Relaxed structures from a DFT study of an adlayer of C2H5 on Ir(111)

They can include metastable forms and reference structures, such as a clean host or a free molecule. Learned potentials proposed many of the starting structures, and made any amorphous part.

A slab (C20H50Ir96), relaxed in rev-vdW-DF2 with the first 64 atoms held:
166
Lattice="10.9144 0 0 -5.4572 9.4522 0 0 0 27.5" pbc="T T F"
Ir 1.364 0.788 6
Ir 4.093 0.788 6
Ir 6.822 0.788 6
Ir 9.55 0.788 6
Ir 0 3.151 6
Ir 2.729 3.151 6
Ir 5.457 3.151 6
Ir 8.186 3.151 6
Ir -1.364 5.514 6
Ir 1.364 5.514 6
Ir 4.093 5.514 6
Ir 6.822 5.514 6
Ir -2.729 7.877 6
Ir 0 7.877 6
Ir 2.729 7.877 6
Ir 5.457 7.877 6
Ir 0 0 8.228
Ir 2.729 0 8.228
Ir 5.457 0 8.228
Ir 8.186 0 8.228
Ir -1.364 2.363 8.228
Ir 1.364 2.363 8.228
Ir 4.093 2.363 8.228
Ir 6.822 2.363 8.228
Ir -2.729 4.726 8.228
Ir 0 4.726 8.228
Ir 2.729 4.726 8.228
Ir 5.457 4.726 8.228
Ir -4.093 7.089 8.228
Ir -1.364 7.089 8.228
Ir 1.364 7.089 8.228
Ir 4.093 7.089 8.228
Ir 0 1.575 10.456
Ir 2.729 1.575 10.456
Ir 5.457 1.575 10.456
Ir 8.186 1.575 10.456
Ir -1.364 3.938 10.456
Ir 1.364 3.938 10.456
Ir 4.093 3.938 10.456
Ir 6.822 3.938 10.456
Ir -2.729 6.301 10.456
Ir 0 6.301 10.456
Ir 2.729 6.301 10.456
Ir 5.457 6.301 10.456
Ir -4.093 8.665 10.456
Ir -1.364 8.665 10.456
Ir 1.364 8.665 10.456
Ir 4.093 8.665 10.456
Ir 1.364 0.788 12.684
Ir 4.093 0.788 12.684
Ir 6.822 0.788 12.684
Ir 9.55 0.788 12.684
Ir 0 3.151 12.684
Ir 2.729 3.151 12.684
Ir 5.457 3.151 12.684
Ir 8.186 3.151 12.684
Ir -1.364 5.514 12.684
Ir 1.364 5.514 12.684
Ir 4.093 5.514 12.684
Ir 6.822 5.514 12.684
Ir -2.729 7.877 12.684
Ir 0 7.877 12.684
Ir 2.729 7.877 12.684
Ir 5.457 7.877 12.684
Ir 8.219 0.018 14.898
Ir -1.35 2.347 14.902
Ir 1.366 2.374 14.929
Ir 4.093 2.38 14.94
Ir 6.81 2.357 14.908
Ir -2.719 4.731 14.879
Ir 0.021 4.734 14.9
Ir 2.748 4.716 14.916
Ir -1.361 7.072 14.895
Ir 1.385 7.065 14.892
Ir 4.132 7.093 14.925
Ir -2.745 9.445 14.871
Ir 0.023 9.447 14.898
Ir 5.458 9.44 14.949
Ir 5.465 4.737 14.951
Ir -4.09 7.095 14.962
Ir 2.739 1.594 17.031
Ir 6.815 3.948 17.031
Ir -1.294 3.974 16.998
Ir 2.775 6.261 17.024
Ir -1.355 8.652 16.968
Ir 1.394 8.663 16.999
Ir 8.154 1.654 17.143
Ir -2.687 6.258 17.14
Ir 5.425 1.512 17.204
Ir -0.033 1.569 17.157
Ir 1.359 3.952 17.206
Ir 0.038 6.359 17.196
Ir -4.086 8.696 17.184
Ir 4.041 8.665 17.209
Ir 4.135 3.957 17.259
Ir 5.505 6.33 17.259
H 7.327 3.731 18.813
H 1.756 8.395 18.823
H 2.594 0.977 18.884
H -2.087 8.864 18.898
C 7.982 2.783 18.961
H 8.975 3.272 19.005
H -0.276 9.088 19.046
C -3.107 9.309 18.965
C 2.851 8.698 19.051
H 8.261 0.325 19.185
C 5.404 0.695 19.224
C -2.591 6.435 19.231
C 0.018 1.788 19.261
H 5.165 2.816 19.341
H 2.423 3.066 19.328
C 1.79 3.954 19.333
H 5.637 4.489 19.329
H 2.485 4.792 19.334
H 1.484 6.299 19.341
C 0.4 6.442 19.322
H -1.793 7.16 19.296
H 5.165 7.794 19.35
H 6.467 0.699 19.441
H 1.086 1.814 19.45
H -0.32 2.814 19.361
C 4.775 3.825 19.367
H 4.152 6.363 19.397
C 5.191 6.704 19.408
H -3.52 6.951 19.419
H -0.036 5.468 19.498
H -1.526 4.735 20.1
H 5.031 9.361 20.187
C 10.303 0.963 20.338
H 3.682 1.546 20.328
C -2.377 5.391 20.29
H 9.237 1.095 20.43
C 7.598 2.455 20.425
H 7.665 4.764 20.439
C -3.478 9.118 20.446
C 4.659 1.091 20.495
H 2.662 7.041 20.536
C 0.074 7.319 20.527
C 2.979 8.086 20.459
H 0.606 8.266 20.553
H -4.426 8.615 20.584
H 7.46 1.394 20.658
H 6.662 2.956 20.695
H -0.047 4.043 20.693
C 1.045 3.978 20.692
C 4.104 4.027 20.728
H -0.983 7.545 20.689
C 5.767 6.345 20.787
H 3.666 5.018 20.892
H 6.025 5.303 20.944
H 3.983 8.151 20.869
H 1.92 0.625 20.977
H 3.344 3.289 20.98
H -2.713 8.518 20.955
H 4.499 0.196 21.113
H 5.23 1.784 21.118
H 8.377 2.837 21.099
H 6.639 6.922 21.09
H 2.345 8.676 21.143
H -0.177 1.243 21.317
H 1.279 3.067 21.266
H 1.404 4.827 21.295
H -2.189 5.884 21.263
H 0.4 6.756 21.422
H 4.885 3.907 21.501
H 4.984 6.568 21.533

A slab (C20H50Ir96), relaxed in rev-vdW-DF2 with the first 64 atoms held:
166
Lattice="10.9144 0 0 -5.4572 9.4522 0 0 0 27.5" pbc="T T F"
Ir 1.364 0.788 6
Ir 4.093 0.788 6
Ir 6.822 0.788 6
Ir 9.55 0.788 6
Ir 0 3.151 6
Ir 2.729 3.151 6
Ir 5.457 3.151 6
Ir 8.186 3.151 6
Ir -1.364 5.514 6
Ir 1.364 5.514 6
Ir 4.093 5.514 6
Ir 6.822 5.514 6
Ir -2.729 7.877 6
Ir 0 7.877 6
Ir 2.729 7.877 6
Ir 5.457 7.877 6
Ir 0 0 8.228
Ir 2.729 0 8.228
Ir 5.457 0 8.228
Ir 8.186 0 8.228
Ir -1.364 2.363 8.228
Ir 1.364 2.363 8.228
Ir 4.093 2.363 8.228
Ir 6.822 2.363 8.228
Ir -2.729 4.726 8.228
Ir 0 4.726 8.228
Ir 2.729 4.726 8.228
Ir 5.457 4.726 8.228
Ir -4.093 7.089 8.228
Ir -1.364 7.089 8.228
Ir 1.364 7.089 8.228
Ir 4.093 7.089 8.228
Ir 0 1.575 10.456
Ir 2.729 1.575 10.456
Ir 5.457 1.575 10.456
Ir 8.186 1.575 10.456
Ir -1.364 3.938 10.456
Ir 1.364 3.938 10.456
Ir 4.093 3.938 10.456
Ir 6.822 3.938 10.456
Ir -2.729 6.301 10.456
Ir 0 6.301 10.456
Ir 2.729 6.301 10.456
Ir 5.457 6.301 10.456
Ir -4.093 8.665 10.456
Ir -1.364 8.665 10.456
Ir 1.364 8.665 10.456
Ir 4.093 8.665 10.456
Ir 1.364 0.788 12.684
Ir 4.093 0.788 12.684
Ir 6.822 0.788 12.684
Ir 9.55 0.788 12.684
Ir 0 3.151 12.684
Ir 2.729 3.151 12.684
Ir 5.457 3.151 12.684
Ir 8.186 3.151 12.684
Ir -1.364 5.514 12.684
Ir 1.364 5.514 12.684
Ir 4.093 5.514 12.684
Ir 6.822 5.514 12.684
Ir -2.729 7.877 12.684
Ir 0 7.877 12.684
Ir 2.729 7.877 12.684
Ir 5.457 7.877 12.684
Ir 8.228 0.006 14.89
Ir -1.348 2.356 14.904
Ir 1.347 2.365 14.931
Ir 4.076 2.385 14.899
Ir 6.826 2.367 14.894
Ir 0.026 4.749 14.902
Ir 2.744 4.722 14.908
Ir 5.472 4.743 14.949
Ir -2.711 4.755 14.888
Ir -1.358 7.1 14.934
Ir 1.386 7.074 14.876
Ir 4.139 7.092 14.936
Ir -2.745 9.438 14.916
Ir 0.006 9.435 14.86
Ir -4.081 7.1 14.961
Ir 5.453 9.451 14.958
Ir 2.716 1.597 17.024
Ir 5.448 1.563 17.002
Ir 6.843 3.948 17.043
Ir -1.305 3.986 17.004
Ir 2.767 6.28 17.025
Ir 1.421 8.661 16.972
Ir 8.144 1.624 17.119
Ir -1.315 8.722 17.116
Ir -0.093 1.581 17.229
Ir 4.111 3.944 17.215
Ir 1.363 3.954 17.198
Ir -2.657 6.294 17.152
Ir 0.067 6.377 17.201
Ir 4.074 8.633 17.244
Ir -4.13 8.688 17.161
Ir 5.525 6.274 17.253
H 5.643 0.965 18.815
H 7.299 3.599 18.864
C 4.928 0.08 18.979
H 2.247 0.809 18.99
C 7.794 2.558 18.991
H 2.064 8.713 19.015
H 0.224 8.766 19.148
C -3.566 9.201 19.105
H 4.671 2.415 19.179
H 8.797 2.894 19.232
H -0.222 3.064 19.227
C -2.421 6.404 19.243
H 1.759 6.432 19.237
H -2.641 8.647 19.175
C 3.167 8.745 19.214
H 8.826 0.354 19.334
H 2.348 2.963 19.309
C 4.619 3.491 19.308
C 1.833 3.925 19.339
H 5.629 3.885 19.285
H 2.608 4.686 19.305
C 0.661 6.483 19.309
C -0.138 1.994 19.398
H 4.222 6.064 19.413
C 5.268 6.392 19.402
H -1.653 7.164 19.356
H 5.261 7.475 19.449
H 0.323 5.469 19.452
H -3.368 6.844 19.52
H 0.916 1.805 19.56
H -1.308 4.605 19.659
C -2.083 5.229 20.12
C 7.133 2.011 20.248
H 6.056 2.127 20.232
C 4.284 0.397 20.332
H 3.572 1.225 20.308
H 7.977 4.588 20.328
H 7.356 0.955 20.427
C -4.281 9.091 20.431
H 5.558 9.203 20.355
H 2.991 7.017 20.603
C 0.351 7.22 20.612
C 3.319 8.062 20.578
C -0.853 1.748 20.746
C 4.095 3.69 20.738
C 1.159 4.039 20.731
H 6.167 4.83 20.727
C 5.907 5.887 20.697
H 0.813 8.203 20.726
H 0.084 4.216 20.792
H -0.711 7.326 20.838
H -1.696 8.986 20.753
H 9.4 0.889 20.857
H -4.059 8.139 20.922
H -1.433 2.63 21.043
H 3.309 2.985 21.013
H 3.735 4.693 20.984
H 6.797 6.428 21.018
H 4.327 8.095 20.998
H 1.542 0.42 21.12
H 5.072 0.658 21.055
H 7.488 2.575 21.128
H -1.705 5.567 21.103
H 1.34 3.121 21.308
H 1.639 4.851 21.296
H 2.679 8.609 21.294
H 4.932 3.482 21.428
H 0.774 6.603 21.424
H -0.087 1.625 21.524
H 5.167 6.043 21.501

A slab (C20H50Ir96), relaxed in rev-vdW-DF2 with the first 64 atoms held:
166
Lattice="10.9144 0 0 -5.4572 9.4522 0 0 0 27.5" pbc="T T F"
Ir 1.364 0.788 6
Ir 4.093 0.788 6
Ir 6.822 0.788 6
Ir 9.55 0.788 6
Ir 0 3.151 6
Ir 2.729 3.151 6
Ir 5.457 3.151 6
Ir 8.186 3.151 6
Ir -1.364 5.514 6
Ir 1.364 5.514 6
Ir 4.093 5.514 6
Ir 6.822 5.514 6
Ir -2.729 7.877 6
Ir 0 7.877 6
Ir 2.729 7.877 6
Ir 5.457 7.877 6
Ir 0 0 8.228
Ir 2.729 0 8.228
Ir 5.457 0 8.228
Ir 8.186 0 8.228
Ir -1.364 2.363 8.228
Ir 1.364 2.363 8.228
Ir 4.093 2.363 8.228
Ir 6.822 2.363 8.228
Ir -2.729 4.726 8.228
Ir 0 4.726 8.228
Ir 2.729 4.726 8.228
Ir 5.457 4.726 8.228
Ir -4.093 7.089 8.228
Ir -1.364 7.089 8.228
Ir 1.364 7.089 8.228
Ir 4.093 7.089 8.228
Ir 0 1.575 10.456
Ir 2.729 1.575 10.456
Ir 5.457 1.575 10.456
Ir 8.186 1.575 10.456
Ir -1.364 3.938 10.456
Ir 1.364 3.938 10.456
Ir 4.093 3.938 10.456
Ir 6.822 3.938 10.456
Ir -2.729 6.301 10.456
Ir 0 6.301 10.456
Ir 2.729 6.301 10.456
Ir 5.457 6.301 10.456
Ir -4.093 8.665 10.456
Ir -1.364 8.665 10.456
Ir 1.364 8.665 10.456
Ir 4.093 8.665 10.456
Ir 1.364 0.788 12.684
Ir 4.093 0.788 12.684
Ir 6.822 0.788 12.684
Ir 9.55 0.788 12.684
Ir 0 3.151 12.684
Ir 2.729 3.151 12.684
Ir 5.457 3.151 12.684
Ir 8.186 3.151 12.684
Ir -1.364 5.514 12.684
Ir 1.364 5.514 12.684
Ir 4.093 5.514 12.684
Ir 6.822 5.514 12.684
Ir -2.729 7.877 12.684
Ir 0 7.877 12.684
Ir 2.729 7.877 12.684
Ir 5.457 7.877 12.684
Ir 2.707 0 14.875
Ir 5.476 0.002 14.875
Ir 8.221 0.003 14.906
Ir -1.347 2.333 14.906
Ir 6.815 2.345 14.909
Ir 1.359 2.375 14.94
Ir 4.09 2.384 14.924
Ir -2.705 4.718 14.869
Ir 0.029 4.735 14.906
Ir 2.738 4.721 14.922
Ir 5.467 4.726 14.93
Ir -4.085 7.101 14.944
Ir -1.343 7.082 14.87
Ir 1.368 7.062 14.897
Ir 4.118 7.091 14.932
Ir 5.456 9.444 14.96
Ir 2.746 1.598 17.023
Ir -1.268 3.94 16.992
Ir 6.831 3.938 17.014
Ir 2.713 6.287 17.039
Ir -1.34 8.669 16.963
Ir 1.381 8.658 17.003
Ir 8.148 1.622 17.146
Ir -2.689 6.282 17.071
Ir 5.426 1.507 17.195
Ir -0.028 1.551 17.21
Ir 4.144 3.975 17.211
Ir 5.517 6.324 17.152
Ir 4.051 8.649 17.242
Ir -4.07 8.69 17.196
Ir 1.391 3.954 17.262
Ir -0.015 6.371 17.56
H 7.628 3.756 18.818
H -2.778 6.179 18.78
H 2.553 0.795 18.958
C 8.033 2.702 19.01
C -1.564 6.265 19.023
H -2.152 8.707 18.979
H -0.277 9.03 19.038
H 9.097 2.922 19.121
H 5.829 4.214 19.141
H 2.134 8.688 19.094
C -3.158 9.159 19.072
C 5.367 0.649 19.209
C 5.511 6.63 19.249
H 4.946 2.726 19.276
H -0.037 2.893 19.326
H 2.618 3.026 19.32
C 4.831 3.801 19.287
H 1.974 6.708 19.282
H 5.481 7.716 19.305
C 3.227 8.788 19.265
H 8.83 0.404 19.404
H 6.43 0.689 19.434
C 0.134 1.821 19.35
C 1.982 3.91 19.398
H 2.649 4.767 19.353
H 4.5 6.277 19.448
H 1.207 1.72 19.468
C 0.904 6.599 19.499
H -1.603 7.249 19.491
H -0.902 4.35 19.769
H 0.772 5.574 19.803
C -1.462 5.215 20.119
H 3.637 1.57 20.28
H 6.691 5.081 20.292
C 6.457 6.146 20.321
H -3.519 6.694 20.322
C 7.463 2.409 20.396
C 4.575 1.036 20.466
H 6.419 2.703 20.456
H -2.437 4.866 20.458
C -3.554 8.978 20.547
C -0.489 1.301 20.629
C 3.482 8.085 20.605
H 7.536 1.362 20.718
C 4.372 4.183 20.699
H 3.087 7.065 20.661
C 0.538 7.477 20.693
H -4.529 8.522 20.702
H 0.958 8.483 20.663
H 10.48 0.232 20.756
H 9.398 1.605 20.796
C 1.38 3.883 20.833
H 3.942 5.184 20.831
H -0.538 7.591 20.877
H 4.525 8.018 20.92
H 4.32 0.13 21.029
H 0.299 3.857 20.959
H -0.96 5.625 21.003
H 1.899 0.491 21.07
H 8.01 3.011 21.142
H 3.664 3.467 21.114
H -2.821 8.347 21.072
H 5.159 1.657 21.155
H 6.004 6.333 21.314
H 1.749 2.99 21.36
H 5.252 4.144 21.364
H 1.743 4.751 21.407
H 2.966 8.671 21.388
H 0.086 1.731 21.468
H 0.948 6.988 21.596
